Relaxed crystal structures

Th31Hf (Pm-3m), relaxed in r2SCAN:
{"group": "Pm-3m", "cell": {"a": 10.067}, "sites": [["Th", "1a", 0, 0, 0], ["Th", "3c", 0, 0.5, 0.5], ["Th", "3d", 0.5, 0, 0], ["Th", "12i", 0, 0.2504, 0.2504], ["Th", "12j", 0.5, 0.2533, 0.2533], ["Hf", "1b", 0.5, 0.5, 0.5]]}

BaTh31 (Pm-3m), relaxed in r2SCAN:
{"group": "Pm-3m", "cell": {"a": 10.125}, "sites": [["Ba", "1a", 0, 0, 0], ["Th", "1b", 0.5, 0.5, 0.5], ["Th", "3c", 0, 0.5, 0.5], ["Th", "3d", 0.5, 0, 0], ["Th", "12i", 0, 0.2523, 0.2523], ["Th", "12j", 0.5, 0.2501, 0.2501]]}

TbTh31 (Pm-3m), relaxed in r2SCAN:
{"group": "Pm-3m", "cell": {"a": 10.098}, "sites": [["Tb", "1a", 0, 0, 0], ["Th", "1b", 0.5, 0.5, 0.5], ["Th", "3c", 0, 0.5, 0.5], ["Th", "3d", 0.5, 0, 0], ["Th", "12i", 0, 0.25, 0.25], ["Th", "12j", 0.5, 0.25, 0.25]]}

BaTh31 (Pm-3m), relaxed in PBEsol:
{"group": "Pm-3m", "cell": {"a": 9.922}, "sites": [["Ba", "1a", 0, 0, 0], ["Th", "1b", 0.5, 0.5, 0.5], ["Th", "3c", 0, 0.5, 0.5], ["Th", "3d", 0.5, 0, 0], ["Th", "12i", 0, 0.2523, 0.2523], ["Th", "12j", 0.5, 0.2503, 0.2503]]}

YbTh31 (Pm-3m), relaxed in PBEsol:
{"group": "Pm-3m", "cell": {"a": 9.897}, "sites": [["Yb", "1a", 0, 0, 0], ["Th", "1b", 0.5, 0.5, 0.5], ["Th", "3c", 0, 0.5, 0.5], ["Th", "3d", 0.5, 0, 0], ["Th", "12i", 0, 0.25, 0.25], ["Th", "12j", 0.5, 0.2499, 0.2499]]}

PrTh31 (Pm-3m), no spin, relaxed in r2SCAN:
{"group": "Pm-3m", "cell": {"a": 10.108}, "sites": [["Pr", "1a", 0, 0, 0], ["Th", "1b", 0.5, 0.5, 0.5], ["Th", "3c", 0, 0.5, 0.5], ["Th", "3d", 0.5, 0, 0], ["Th", "12i", 0, 0.2512, 0.2512], ["Th", "12j", 0.5, 0.2501, 0.2501]]}

LaTh31 (Pm-3m), relaxed in r2SCAN:
{"group": "Pm-3m", "cell": {"a": 10.106}, "sites": [["La", "1a", 0, 0, 0], ["Th", "1b", 0.5, 0.5, 0.5], ["Th", "3c", 0, 0.5, 0.5], ["Th", "3d", 0.5, 0, 0], ["Th", "12i", 0, 0.2509, 0.2509], ["Th", "12j", 0.5, 0.25, 0.25]]}

Th31Zr (Pm-3m), relaxed in r2SCAN:
{"group": "Pm-3m", "cell": {"a": 10.071}, "sites": [["Th", "1a", 0, 0, 0], ["Th", "3c", 0, 0.5, 0.5], ["Th", "3d", 0.5, 0, 0], ["Th", "12i", 0, 0.2502, 0.2502], ["Th", "12j", 0.5, 0.2524, 0.2524], ["Zr", "1b", 0.5, 0.5, 0.5]]}

Th31Zr (Pm-3m), relaxed in PBEsol:
{"group": "Pm-3m", "cell": {"a": 9.872}, "sites": [["Th", "1a", 0, 0, 0], ["Th", "3c", 0, 0.5, 0.5], ["Th", "3d", 0.5, 0, 0], ["Th", "12i", 0, 0.2503, 0.2503], ["Th", "12j", 0.5, 0.2523, 0.2523], ["Zr", "1b", 0.5, 0.5, 0.5]]}

CaTh31 (Pm-3m), relaxed in r2SCAN:
{"group": "Pm-3m", "cell": {"a": 10.111}, "sites": [["Ca", "1a", 0, 0, 0], ["Th", "1b", 0.5, 0.5, 0.5], ["Th", "3c", 0, 0.5, 0.5], ["Th", "3d", 0.5, 0, 0], ["Th", "12i", 0, 0.2509, 0.2509], ["Th", "12j", 0.5, 0.25, 0.25]]}

CaTh31 (Pm-3m), relaxed in PBEsol:
{"group": "Pm-3m", "cell": {"a": 9.911}, "sites": [["Ca", "1a", 0, 0, 0], ["Th", "1b", 0.5, 0.5, 0.5], ["Th", "3c", 0, 0.5, 0.5], ["Th", "3d", 0.5, 0, 0], ["Th", "12i", 0, 0.251, 0.251], ["Th", "12j", 0.5, 0.2501, 0.2501]]}

SrTh31 (Pm-3m), relaxed in r2SCAN:
{"group": "Pm-3m", "cell": {"a": 10.128}, "sites": [["Sr", "1a", 0, 0, 0], ["Th", "1b", 0.5, 0.5, 0.5], ["Th", "3c", 0, 0.5, 0.5], ["Th", "3d", 0.5, 0, 0], ["Th", "12i", 0, 0.2526, 0.2526], ["Th", "12j", 0.5, 0.2501, 0.2501]]}

YTh31 (Pm-3m), relaxed in r2SCAN:
{"group": "Pm-3m", "cell": {"a": 10.1}, "sites": [["Y", "1a", 0, 0, 0], ["Th", "1b", 0.5, 0.5, 0.5], ["Th", "3c", 0, 0.5, 0.5], ["Th", "3d", 0.5, 0, 0], ["Th", "12i", 0, 0.2502, 0.2502], ["Th", "12j", 0.5, 0.25, 0.25]]}
